Relaxed structures from a DFT study of interstitial O in amorphous In-Ga-Zn oxide (In:Ga:Zn = 2:3:1)

They can include metastable forms and reference structures, such as a clean host or a free molecule. Learned potentials proposed many of the starting structures, and made any amorphous part.

A periodic cell (Ga36In24O103Zn12, charge -1, net moment 1 μB), relaxed in r2SCAN:
175
Lattice="12.9499 0 0 0 12.9499 0 0 0 12.9499" pbc="T T T"
O 7.741 3.05 0.047
In 11.569 3.065 0.148
O 0.237 6.666 0.133
O 4.659 0.853 0.307
O 0.229 1.63 0.352
O 8.149 6.677 0.394
Ga 12.892 12.723 0.36
Zn 9.917 6.044 0.545
Zn 10.253 10.644 0.458
O 6.382 8.954 0.616
O 6.629 11.568 0.876
O 1.652 12.052 0.999
Ga 7.882 12.868 1.007
In 6.74 5.38 1.277
O 2.488 2.532 1.368
O 3.06 5.567 1.419
O 10.101 2.094 1.482
In 12.448 8.327 1.5
O 9.488 12.288 1.625
In 3.14 0.478 1.719
O 12.603 4.068 1.671
O 1.763 8.362 1.739
Ga 8.383 2.715 1.786
O 5.531 3.661 1.776
In 1.041 5.574 1.867
O 10.632 7.103 1.97
In 3.887 7.743 2.054
Ga 6.594 10.026 2.131
O 12.162 12.537 2.077
O 7.333 1.245 2.188
O 10.081 9.857 2.26
O 8.312 4.451 2.4
Ga 10.772 0.755 2.594
In 0.681 2.411 2.575
O 5.622 6.577 2.566
In 3.689 3.947 2.678
O 4.873 9.566 2.732
Ga 9.549 8.291 2.998
O 4.497 12.446 2.95
O 7.734 8.505 3.054
O 0.149 6.86 3.228
O 12.873 9.606 3.223
In 0.731 11.663 3.181
Ga 9.345 11.271 3.303
O 1.731 0.684 3.364
Zn 5.882 0.787 3.433
O 7.478 11.189 3.378
O 11.948 1.896 3.599
O 1.623 4.103 3.613
Zn 11.396 6.136 3.664
Ga 1.361 8.367 3.746
Ga 4.09 10.854 3.787
O 4.387 2.113 3.883
Ga 6.689 7.246 3.875
O 3.044 7.663 4.007
O 10.086 12.859 4.114
Ga 8.444 4.421 4.253
O 2.307 10.777 4.277
O 9.197 2.612 4.373
O 4.361 4.756 4.541
O 10.511 7.736 4.578
O 10.25 5.027 4.722
O 7.969 6.184 4.727
O 9.972 10.395 4.845
Zn 2.826 1.319 4.85
In 11.141 3.075 5.09
Ga 5.199 3.242 5.121
In 11.826 9.484 5.133
O 7.004 3.527 5.163
Zn 6.902 11.636 5.197
O 12.713 11.659 5.234
O 6.72 0.655 5.284
O 5.663 7.655 5.345
O 5.093 10.873 5.32
Ga 1.374 4.307 5.474
In 3.861 6.495 5.525
Ga 7.974 1.945 5.593
O 0.718 8.613 5.582
Ga 11.197 12.734 5.602
Ga 9.467 6.718 5.817
O 1.846 5.987 6.046
O 2.304 2.868 6.056
O 12.548 4.31 6.06
O 11.46 1.468 6.349
In 1.643 11.492 6.336
O 8.534 8.323 6.412
O 2.775 0.291 6.477
Ga 9.344 10.064 6.537
Ga 6.764 8.057 6.73
O 7.809 10.967 6.733
O 4.927 2.582 6.822
Ga 0.961 7.373 6.905
Ga 4.534 10.437 6.981
O 11.025 9.505 7.165
O 10.428 12.161 7.208
O 8.737 2.192 7.283
O 2.822 10.061 7.294
O 4.287 5.816 7.468
O 9.728 5.985 7.49
Zn 5.358 0.778 7.581
Ga 2.59 1.887 7.622
O 12.231 6.871 7.574
Ga 12.167 4.976 7.778
O 5.711 9.188 7.75
Ga 4.862 4.117 7.918
O 5.21 11.811 8.017
In 10.478 1.226 8.174
O 6.957 6.943 8.192
O 0.735 11.444 8.261
O 2.015 7.66 8.369
Zn 6.862 10.8 8.366
O 6.574 4.03 8.527
In 11.688 11.035 8.476
O 1.027 1.764 8.568
Ga 7.581 2.485 8.715
O 0.793 4.821 8.738
O 11.284 3.632 8.837
Ga 8.687 6.83 8.76
O 6.831 0.846 8.906
O 3.808 1.112 8.938
O 3.346 3.642 8.911
In 2.643 5.748 9.053
Ga 11.596 7.729 9.127
In 2.106 9.582 9.332
In 5.367 7.677 9.354
O 9.768 8.272 9.402
O 11.912 0.322 9.538
Zn 0.3 3.168 9.625
O 12.659 9.169 9.585
Zn 4.307 12.274 9.717
In 1.128 0.079 9.776
O 8.009 10.915 9.84
O 9.274 0.483 9.858
O 4.647 5.872 10.139
O 4.021 9.044 10.098
O 2.614 11.572 10.227
O 8.399 3.171 10.257
In 10.156 4.584 10.348
O 8.472 5.829 10.283
O 11.728 6.254 10.326
Ga 7.532 12.708 10.318
Ga 3.734 2.443 10.356
O 10.865 10.85 10.436
In 6.629 4.719 10.53
Ga 9.32 9.795 10.457
O 5.552 2.702 10.81
Ga 10.742 0.141 10.947
O 5.803 12.166 10.929
O 6.613 8.265 10.985
O 2.224 1.451 11.136
O 1.962 6.242 11.077
Ga 12.561 10.035 11.314
Ga 0.207 5.715 11.422
O 1.442 9.454 11.521
O 10.57 2.001 11.583
O 0.315 3.8 11.596
O 0.344 11.864 11.601
Ga 8.728 2.104 11.743
O 3.317 3.598 11.975
In 4.942 9.215 11.981
O 8.002 0.423 12.128
In 3.769 5.65 12.157
O 9.072 9.43 12.23
Zn 2.236 11.181 12.183
O 10.507 4.698 12.388
O 5.809 5.074 12.41
Ga 1.741 2.646 12.473
Ga 7.69 8.223 12.502
Zn 1.844 7.931 12.601
O 11.138 12.36 12.581
Ga 5.315 12.187 12.69
O 4.025 10.888 12.799
In 5.471 2.78 12.871
O 3.812 7.672 12.867
O 11.88 9.585 12.942

A periodic cell (Ga36In24O103Zn12, charge -1, net moment 1 μB), relaxed in HSE06:
175
Lattice="12.9499 0 0 0 12.9499 0 0 0 12.9499" pbc="T T T"
O 7.741 3.023 0.033
In 11.578 3.056 0.136
O 0.245 6.661 0.139
O 4.667 0.853 0.326
O 0.237 1.638 0.349
O 8.144 6.656 0.391
Ga 0.002 12.74 0.377
Zn 9.913 6.025 0.546
Zn 10.226 10.559 0.463
O 6.401 8.954 0.625
O 6.641 11.569 0.877
O 1.677 12.057 0.998
Ga 7.907 12.853 0.995
In 6.733 5.37 1.28
O 2.49 2.529 1.374
O 3.053 5.56 1.431
O 10.119 2.089 1.486
In 12.463 8.317 1.498
O 12.631 4.054 1.645
O 9.515 12.251 1.578
In 3.144 0.484 1.725
O 1.765 8.35 1.742
Ga 8.395 2.702 1.76
O 5.515 3.664 1.754
In 1.044 5.565 1.855
O 10.639 7.098 1.962
In 3.886 7.741 2.069
Ga 6.591 10.028 2.133
O 12.19 12.555 2.073
O 7.36 1.231 2.17
O 10.092 9.833 2.276
O 8.303 4.427 2.388
Ga 10.805 0.771 2.6
In 0.692 2.42 2.581
O 5.629 6.58 2.556
In 3.688 3.944 2.675
O 4.868 9.572 2.734
Ga 9.546 8.27 2.994
O 4.495 12.456 2.952
O 7.738 8.488 3.052
O 0.152 6.843 3.213
O 12.889 9.596 3.221
In 0.74 11.665 3.19
Ga 9.36 11.267 3.278
O 1.732 0.694 3.359
Zn 5.891 0.799 3.413
O 7.5 11.167 3.371
O 11.962 1.921 3.605
O 1.623 4.093 3.625
Zn 11.392 6.139 3.66
Ga 1.352 8.33 3.744
Ga 4.09 10.866 3.788
O 4.394 2.124 3.885
Ga 6.695 7.234 3.873
O 3.043 7.656 4.012
O 10.101 12.852 4.081
Ga 8.47 4.409 4.238
O 2.312 10.815 4.289
O 9.218 2.613 4.396
O 4.359 4.754 4.532
O 10.505 7.736 4.573
O 10.27 5.012 4.715
O 7.987 6.171 4.697
Zn 2.828 1.331 4.85
O 10.007 10.423 4.838
In 11.151 3.065 5.114
Ga 5.211 3.251 5.116
O 7.014 3.529 5.137
In 11.832 9.474 5.121
O 6.749 0.656 5.241
Zn 6.906 11.64 5.184
O 12.718 11.652 5.226
O 5.667 7.623 5.343
O 5.092 10.875 5.32
Ga 1.381 4.305 5.485
In 3.859 6.481 5.521
Ga 7.972 1.954 5.585
O 0.704 8.585 5.573
Ga 11.186 12.697 5.581
Ga 9.445 6.732 5.805
O 2.312 2.872 6.079
O 12.562 4.286 6.088
O 1.842 5.99 6.051
O 11.413 1.431 6.344
In 1.629 11.5 6.345
O 8.506 8.339 6.366
O 2.737 0.295 6.473
Ga 9.348 10.061 6.509
Ga 6.745 8.083 6.724
O 7.819 10.966 6.72
O 4.96 2.606 6.819
Ga 0.964 7.376 6.921
Ga 4.525 10.467 6.982
O 11.022 9.492 7.144
O 10.422 12.109 7.186
O 8.72 2.175 7.286
O 2.817 10.091 7.306
O 4.276 5.812 7.46
O 9.702 6.021 7.472
Zn 5.345 0.813 7.63
Ga 2.554 1.86 7.623
O 12.242 6.873 7.61
O 5.693 9.208 7.743
Ga 12.205 4.986 7.796
Ga 4.856 4.122 7.923
O 5.198 11.833 8.022
In 10.41 1.124 8.136
O 6.949 6.992 8.197
Zn 6.859 10.83 8.342
O 0.707 11.45 8.251
O 2.01 7.682 8.384
O 6.567 4.039 8.547
In 11.684 10.997 8.468
O 1.019 1.76 8.598
Ga 7.589 2.505 8.725
O 0.821 4.846 8.768
Ga 8.675 6.843 8.751
O 6.834 0.871 8.921
O 3.791 1.139 8.932
O 3.359 3.677 8.938
O 11.3 3.712 8.868
In 2.664 5.772 9.066
Ga 11.589 7.729 9.155
In 2.13 9.602 9.344
In 5.378 7.709 9.372
O 9.758 8.28 9.401
O 11.886 0.317 9.494
Zn 0.292 3.185 9.629
O 12.626 9.187 9.604
Zn 4.273 12.282 9.725
In 1.093 0.07 9.79
O 9.258 0.472 9.849
O 7.968 10.918 9.85
O 4.657 5.909 10.146
O 4.026 9.052 10.122
O 2.573 11.58 10.231
O 8.422 3.175 10.258
In 10.152 4.623 10.349
O 8.459 5.829 10.262
Ga 7.507 12.715 10.328
Ga 3.72 2.464 10.357
O 11.73 6.283 10.371
Ga 9.294 9.806 10.444
O 10.826 10.874 10.419
In 6.62 4.724 10.534
O 5.535 2.722 10.821
Ga 10.743 0.117 10.909
O 5.778 12.214 10.935
O 6.605 8.266 11.005
O 2.215 1.468 11.134
O 1.978 6.25 11.093
Ga 12.557 10.045 11.324
Ga 0.226 5.718 11.424
O 1.428 9.459 11.524
O 10.577 1.935 11.616
O 0.319 3.811 11.607
O 0.215 11.895 11.599
Ga 8.742 2.093 11.73
O 3.312 3.611 11.985
In 4.949 9.198 12.008
O 8.015 0.413 12.119
In 3.783 5.648 12.161
O 9.063 9.406 12.209
Zn 2.268 11.133 12.204
O 10.479 4.66 12.386
O 5.816 5.079 12.408
Ga 1.746 2.655 12.477
Ga 7.687 8.205 12.511
Zn 1.854 7.925 12.594
O 11.161 12.331 12.572
Ga 5.324 12.189 12.701
O 4.07 10.872 12.804
In 5.476 2.767 12.868
O 3.821 7.66 12.888
O 11.871 9.552 12.935

A periodic cell (Ga36In24O102Zn12), relaxed in r2SCAN:
174
Lattice="12.9499 0 0 0 12.9499 0 0 0 12.9499" pbc="T T T"
O 7.594 2.484 0.067
O 0.292 6.709 0.15
In 11.54 3.078 0.169
O 4.642 0.839 0.336
O 0.207 1.641 0.327
Zn 10.25 10.666 0.324
Ga 12.801 12.712 0.317
O 8.136 6.644 0.357
Zn 9.934 6.122 0.609
O 6.423 8.947 0.559
O 6.697 11.584 0.831
O 1.606 12.071 1.007
In 6.699 5.395 1.268
O 2.482 2.545 1.362
O 3.055 5.611 1.426
O 10.079 2.197 1.521
In 12.483 8.377 1.488
O 12.618 4.104 1.649
In 3.101 0.474 1.71
O 5.476 3.681 1.741
O 1.803 8.518 1.731
Ga 8.308 2.603 1.794
O 9.357 12.556 1.829
In 1.043 5.605 1.908
Ga 7.561 12.693 1.938
O 10.618 7.242 1.989
In 3.866 7.755 2.043
Ga 6.628 9.931 2.096
O 9.965 9.973 2.107
O 12.131 12.58 2.091
O 8.233 4.371 2.324
In 0.673 2.426 2.533
O 5.635 6.639 2.52
Ga 10.736 0.795 2.589
O 7.168 1.367 2.609
In 3.661 3.983 2.68
O 4.906 9.574 2.705
O 4.486 12.479 2.981
Ga 9.597 8.472 3.094
O 7.738 8.583 3.099
In 0.721 11.702 3.129
O 0.18 6.966 3.193
O 12.806 9.676 3.211
O 7.477 11.319 3.317
Ga 9.482 11.341 3.297
O 1.715 0.705 3.369
O 11.935 1.942 3.541
O 1.598 4.125 3.64
Zn 11.433 6.218 3.609
Zn 5.636 0.9 3.748
Ga 1.439 8.6 3.738
Ga 4.076 10.842 3.742
Ga 6.698 7.258 3.846
O 4.258 2.233 3.98
O 3.045 7.722 4
Ga 8.401 4.388 4.175
O 2.278 10.65 4.159
O 10.193 12.847 4.214
O 9.2 2.607 4.413
O 4.375 4.862 4.506
O 10.216 5.059 4.566
O 10.563 7.725 4.617
O 9.856 10.142 4.65
O 7.947 6.156 4.68
Zn 2.663 1.435 4.886
In 11.163 3.186 4.968
In 11.851 9.545 5.145
Ga 5.166 3.371 5.164
O 6.991 3.519 5.158
Zn 6.858 11.683 5.179
O 12.734 11.695 5.233
O 5.654 7.646 5.305
O 5.061 10.904 5.295
O 6.647 0.688 5.521
Ga 1.314 4.382 5.502
In 3.821 6.555 5.527
O 0.744 8.714 5.595
Ga 11.343 12.914 5.642
Ga 7.989 1.973 5.653
Ga 9.498 6.624 5.739
O 12.466 4.497 6.003
O 2.192 2.926 6.129
O 1.828 6.054 6.069
O 11.762 1.669 6.244
O 8.525 8.198 6.418
Ga 9.274 9.909 6.392
In 1.587 11.533 6.381
O 2.716 0.325 6.464
O 7.854 10.954 6.609
Ga 6.739 7.939 6.709
O 4.873 2.656 6.824
Ga 0.947 7.458 6.909
Ga 4.506 10.448 6.958
O 10.964 9.716 7.089
O 10.498 12.524 7.241
O 8.865 2.28 7.301
O 2.791 10.123 7.3
O 9.814 5.905 7.426
Zn 5.416 0.793 7.453
O 4.28 5.862 7.478
Ga 2.531 1.884 7.646
O 12.215 7.011 7.61
Ga 12.063 5.106 7.738
O 5.681 9.136 7.67
Ga 4.822 4.147 7.957
O 5.252 11.809 7.986
In 10.841 1.609 8.083
O 6.99 6.896 8.196
Zn 6.86 10.675 8.195
O 0.624 11.577 8.263
O 2 7.72 8.38
O 6.568 4.028 8.496
In 11.567 11.205 8.468
O 0.952 1.758 8.617
O 0.739 4.882 8.64
O 6.981 0.829 8.748
Ga 7.631 2.531 8.671
Ga 8.755 6.786 8.696
O 11.283 3.669 8.82
O 3.842 1.153 8.87
O 3.286 3.679 8.931
In 2.598 5.787 9.022
Ga 11.64 7.774 9.226
In 5.375 7.648 9.331
O 9.788 8.271 9.337
In 2.142 9.613 9.364
O 11.669 0.424 9.604
Zn 0.384 3.274 9.627
O 12.609 9.284 9.602
O 8.002 10.891 9.649
Zn 4.275 12.304 9.64
In 1.079 0.075 9.847
O 4.673 5.846 10.125
O 4.064 9.045 10.065
Ga 7.362 12.588 10.109
O 8.519 5.799 10.225
O 2.629 11.58 10.173
Ga 3.734 2.446 10.326
O 8.407 3.151 10.251
In 10.187 4.552 10.425
O 11.749 6.261 10.362
Ga 9.292 9.79 10.381
O 10.741 10.969 10.408
In 6.641 4.728 10.485
O 5.544 2.683 10.767
O 6.626 8.254 10.942
O 5.767 12.273 10.932
Ga 10.643 0.03 11.073
O 8.738 0.286 11.102
O 2.24 1.475 11.118
O 1.983 6.241 11.051
Ga 12.632 10.114 11.316
O 10.577 2.089 11.525
Ga 0.237 5.749 11.463
O 1.487 9.461 11.503
O 0.337 11.913 11.547
O 0.331 3.838 11.584
Ga 8.751 2.044 11.704
O 3.327 3.602 11.988
In 4.956 9.21 11.955
In 3.787 5.65 12.133
O 9.072 9.404 12.14
Zn 2.261 11.194 12.188
O 5.855 5.011 12.379
Ga 7.716 8.187 12.445
Ga 1.726 2.651 12.466
O 10.465 4.734 12.459
Zn 1.874 7.974 12.62
Ga 5.331 12.2 12.715
O 11.008 12.4 12.728
In 5.371 2.774 12.84
O 3.837 7.662 12.849
O 4.074 10.886 12.788
O 11.9 9.588 12.891

A periodic cell (Ga36In24O103Zn12, charge -2), relaxed in r2SCAN:
175
Lattice="12.9499 0 0 0 12.9499 0 0 0 12.9499" pbc="T T T"
In 11.574 3.127 0.198
O 0.28 6.722 0.216
O 4.669 0.822 0.32
Ga 12.779 12.719 0.273
O 0.195 1.635 0.35
O 8.193 6.648 0.354
Zn 10.007 6.203 0.494
Zn 10.287 10.755 0.456
O 6.403 8.926 0.62
O 6.641 11.544 0.883
O 1.59 12.059 1.006
Ga 7.84 12.893 1.034
In 6.744 5.389 1.249
O 2.482 2.507 1.379
O 10.102 2.151 1.486
O 3.06 5.57 1.454
In 12.511 8.38 1.511
In 3.107 0.44 1.687
Ga 8.362 2.731 1.717
O 5.514 3.678 1.748
O 12.635 4.083 1.72
O 1.811 8.473 1.787
O 9.418 12.407 1.756
In 1.059 5.595 1.964
O 10.664 7.21 1.988
O 12.11 12.539 2.038
In 3.886 7.735 2.057
Ga 6.614 10.006 2.139
O 7.26 1.304 2.16
O 9.992 9.946 2.212
O 8.281 4.444 2.387
Ga 10.729 0.753 2.59
In 0.682 2.39 2.578
O 5.644 6.582 2.557
In 3.689 3.926 2.687
O 4.891 9.549 2.724
Ga 9.58 8.385 3.034
O 4.458 12.444 2.967
O 7.749 8.501 3.072
In 0.704 11.689 3.123
O 12.83 9.658 3.225
O 0.183 6.933 3.263
Ga 9.301 11.325 3.336
O 1.726 0.668 3.377
Zn 5.856 0.784 3.437
O 7.433 11.193 3.404
O 11.939 1.88 3.587
O 1.632 4.082 3.649
Zn 11.426 6.189 3.653
Ga 1.441 8.531 3.763
Ga 4.081 10.826 3.763
O 4.385 2.117 3.901
Ga 6.705 7.232 3.881
O 3.072 7.686 4.028
Ga 8.435 4.401 4.232
O 2.276 10.669 4.201
O 10.109 12.867 4.183
O 9.209 2.611 4.378
O 4.378 4.755 4.544
O 10.526 7.744 4.597
O 10.248 5.045 4.659
O 7.957 6.151 4.748
O 9.911 10.31 4.792
Zn 2.819 1.321 4.852
In 11.154 3.103 5.051
Ga 5.205 3.242 5.14
In 11.827 9.517 5.13
O 7.011 3.499 5.165
Zn 6.868 11.626 5.218
O 12.715 11.68 5.237
O 6.716 0.647 5.287
O 5.062 10.854 5.312
O 5.681 7.624 5.362
Ga 1.355 4.309 5.518
In 3.858 6.489 5.53
Ga 7.994 1.922 5.589
O 0.741 8.691 5.605
Ga 11.241 12.815 5.648
Ga 9.492 6.67 5.794
O 12.512 4.374 6.024
O 1.838 6.01 6.016
O 2.268 2.846 6.083
In 1.644 11.439 6.314
O 11.517 1.552 6.366
O 8.538 8.254 6.424
O 2.758 0.255 6.457
Ga 9.305 9.987 6.491
O 7.815 10.943 6.728
O 4.905 2.581 6.833
Ga 6.776 7.968 6.765
Ga 0.964 7.39 6.887
Ga 4.553 10.383 6.978
O 10.999 9.537 7.137
O 8.746 2.177 7.283
O 2.837 10.015 7.268
O 10.463 12.266 7.25
O 4.257 5.824 7.485
O 9.778 5.92 7.466
O 12.222 6.917 7.531
Zn 5.344 0.758 7.568
Ga 2.556 1.831 7.626
Ga 12.097 5.012 7.766
O 5.738 9.14 7.76
Ga 4.801 4.116 7.942
O 5.22 11.778 7.992
In 10.563 1.364 8.229
O 7.007 6.887 8.244
O 0.746 11.427 8.241
O 1.97 7.658 8.395
Zn 6.87 10.783 8.365
In 11.699 11.046 8.424
O 6.525 4.025 8.514
O 1.022 1.716 8.611
O 0.8 4.767 8.576
Ga 7.537 2.473 8.664
O 11.279 3.586 8.805
Ga 8.754 6.732 8.785
O 6.842 0.807 8.876
O 3.811 1.098 8.919
O 3.309 3.635 8.954
In 2.57 5.744 9.107
Ga 11.63 7.729 9.125
In 2.139 9.585 9.329
In 5.379 7.619 9.373
O 9.778 8.241 9.385
O 11.897 0.317 9.556
Zn 0.336 3.195 9.602
O 12.629 9.207 9.595
Zn 4.308 12.246 9.693
In 1.132 0.03 9.828
O 8.032 10.936 9.825
O 9.27 0.579 10.012
O 4.593 5.847 10.145
O 4.04 8.999 10.099
O 8.303 3.141 10.21
O 11.79 6.203 10.198
O 2.642 11.529 10.198
O 8.562 5.744 10.316
Ga 7.508 12.71 10.332
Ga 3.726 2.412 10.364
Ga 9.288 9.745 10.437
O 10.811 10.852 10.386
In 10.217 4.439 10.463
In 6.664 4.652 10.538
O 5.539 2.657 10.81
O 5.795 12.134 10.92
Ga 10.724 12.742 10.858
O 6.639 8.258 10.981
O 1.868 6.175 11.136
O 2.254 1.408 11.164
Ga 12.634 10.045 11.328
O 10.506 2.5 11.505
O 1.474 9.41 11.509
O 0.358 3.764 11.574
Ga 0.039 5.68 11.573
O 0.332 11.854 11.562
Ga 8.734 2.034 11.65
O 3.331 3.56 12.007
In 4.948 9.19 11.987
O 7.912 0.437 12.161
In 3.746 5.609 12.159
O 9.099 9.415 12.218
Zn 2.239 11.144 12.205
O 5.814 5.084 12.383
O 11.002 5.054 12.388
Ga 1.727 2.622 12.471
Zn 1.861 7.864 12.542
Ga 7.713 8.217 12.503
O 10.949 12.523 12.616
Ga 5.323 12.159 12.69
O 4.046 10.859 12.817
In 5.48 2.748 12.87
O 7.76 3.067 12.926
O 3.817 7.638 12.865
O 11.899 9.643 12.947

A periodic cell (Ga36In24O103Zn12, charge -2), relaxed in HSE06:
175
Lattice="12.9499 0 0 0 12.9499 0 0 0 12.9499" pbc="T T T"
In 11.569 3.127 0.204
O 0.282 6.707 0.215
O 4.654 0.821 0.325
O 0.185 1.631 0.343
Ga 12.78 12.717 0.28
O 8.181 6.654 0.359
Zn 10.298 10.714 0.416
Zn 9.998 6.22 0.511
O 6.416 8.956 0.628
O 6.634 11.563 0.893
O 1.594 12.062 1.009
Ga 7.84 12.901 1.034
In 6.731 5.392 1.243
O 2.472 2.498 1.377
O 10.11 2.168 1.5
O 3.054 5.562 1.461
In 12.516 8.369 1.494
In 3.099 0.441 1.694
Ga 8.363 2.73 1.696
O 5.487 3.697 1.718
O 12.655 4.067 1.705
O 1.797 8.428 1.788
O 9.416 12.456 1.774
In 1.062 5.574 1.939
O 10.667 7.252 1.992
O 12.127 12.546 2.049
O 7.248 1.32 2.139
In 3.883 7.736 2.074
Ga 6.601 10.02 2.152
O 9.966 9.969 2.174
O 8.254 4.431 2.38
O 5.655 6.603 2.542
Ga 10.736 0.76 2.601
In 0.678 2.385 2.575
In 3.68 3.919 2.682
O 4.867 9.569 2.723
O 4.452 12.458 2.968
Ga 9.586 8.437 3.067
O 7.752 8.509 3.088
In 0.713 11.685 3.131
O 12.848 9.632 3.221
O 0.183 6.886 3.251
Ga 9.302 11.343 3.313
O 1.718 0.681 3.373
Zn 5.857 0.799 3.432
O 7.438 11.199 3.401
O 11.937 1.898 3.589
O 1.63 4.065 3.649
Zn 11.396 6.2 3.632
Ga 1.387 8.409 3.758
Ga 4.07 10.848 3.776
O 4.386 2.13 3.901
Ga 6.715 7.23 3.877
O 3.063 7.675 4.031
Ga 8.437 4.386 4.219
O 2.279 10.764 4.248
O 10.139 12.845 4.193
O 9.213 2.609 4.398
O 4.377 4.752 4.526
O 10.25 5.031 4.642
O 10.526 7.734 4.604
O 7.96 6.134 4.726
O 9.899 10.246 4.723
Zn 2.812 1.336 4.85
In 11.154 3.106 5.055
Ga 5.208 3.25 5.138
In 11.842 9.531 5.12
O 7.013 3.498 5.159
Zn 6.865 11.635 5.213
O 12.711 11.672 5.242
O 6.731 0.654 5.271
O 5.065 10.845 5.317
O 5.677 7.586 5.359
Ga 1.356 4.303 5.512
In 3.853 6.467 5.522
Ga 7.994 1.929 5.6
O 0.717 8.638 5.588
Ga 11.259 12.827 5.66
Ga 9.476 6.656 5.777
O 12.518 4.36 6.037
O 1.834 6.004 6.014
O 2.274 2.856 6.095
In 1.647 11.47 6.324
O 11.511 1.566 6.371
O 8.502 8.235 6.393
Ga 9.287 9.937 6.425
O 2.751 0.274 6.46
O 7.849 10.949 6.703
O 4.92 2.597 6.831
Ga 6.749 7.952 6.768
Ga 0.958 7.373 6.9
Ga 4.55 10.391 6.984
O 10.983 9.557 7.09
O 8.748 2.165 7.293
O 2.831 10.05 7.29
O 10.499 12.291 7.268
O 9.756 5.929 7.445
O 4.249 5.805 7.467
Zn 5.339 0.775 7.593
Ga 2.551 1.829 7.628
O 12.229 6.898 7.573
Ga 12.128 4.994 7.777
O 5.734 9.144 7.754
Ga 4.803 4.116 7.95
O 5.224 11.783 7.992
In 10.569 1.351 8.233
O 0.712 11.459 8.223
O 7.005 6.909 8.263
Zn 6.889 10.802 8.328
O 1.977 7.661 8.394
In 11.691 11.019 8.405
O 6.521 4.018 8.537
O 1.033 1.717 8.622
O 0.817 4.779 8.609
Ga 7.548 2.474 8.67
O 11.285 3.612 8.824
Ga 8.756 6.72 8.777
O 6.848 0.813 8.884
O 3.811 1.113 8.921
O 3.32 3.648 8.968
In 2.589 5.754 9.112
Ga 11.637 7.709 9.163
In 2.177 9.575 9.336
In 5.404 7.639 9.405
O 9.784 8.233 9.377
O 11.899 0.369 9.591
Zn 0.339 3.193 9.614
O 12.621 9.206 9.594
Zn 4.306 12.254 9.695
In 1.115 0.029 9.823
O 8.014 10.931 9.823
O 9.271 0.573 10.018
O 4.586 5.877 10.14
O 4.061 9.005 10.117
O 8.305 3.135 10.215
O 11.795 6.208 10.247
O 2.627 11.532 10.173
O 8.571 5.722 10.297
O 10.803 10.859 10.349
Ga 7.506 12.708 10.336
Ga 3.717 2.424 10.37
Ga 9.286 9.748 10.412
In 10.225 4.439 10.487
In 6.68 4.63 10.55
O 5.524 2.667 10.829
O 5.791 12.163 10.927
Ga 10.726 12.734 10.857
O 6.629 8.266 11.012
O 1.887 6.176 11.145
O 2.246 1.419 11.157
Ga 12.659 10.039 11.318
O 10.499 2.505 11.519
O 1.492 9.4 11.497
Ga 8.735 2.025 11.647
O 0.359 3.769 11.589
Ga 0.069 5.674 11.575
O 0.336 11.845 11.564
O 3.322 3.567 12.014
In 4.946 9.179 12.015
O 7.925 0.429 12.162
In 3.762 5.604 12.153
O 9.104 9.405 12.187
Zn 2.243 11.149 12.193
O 10.967 5.038 12.415
O 5.826 5.098 12.368
Ga 1.724 2.619 12.474
Zn 1.873 7.853 12.544
Ga 7.715 8.228 12.519
O 10.958 12.479 12.61
Ga 5.322 12.165 12.694
O 4.053 10.861 12.793
In 5.475 2.733 12.875
O 7.748 3.052 12.915
O 3.829 7.625 12.887
O 11.914 9.603 12.918
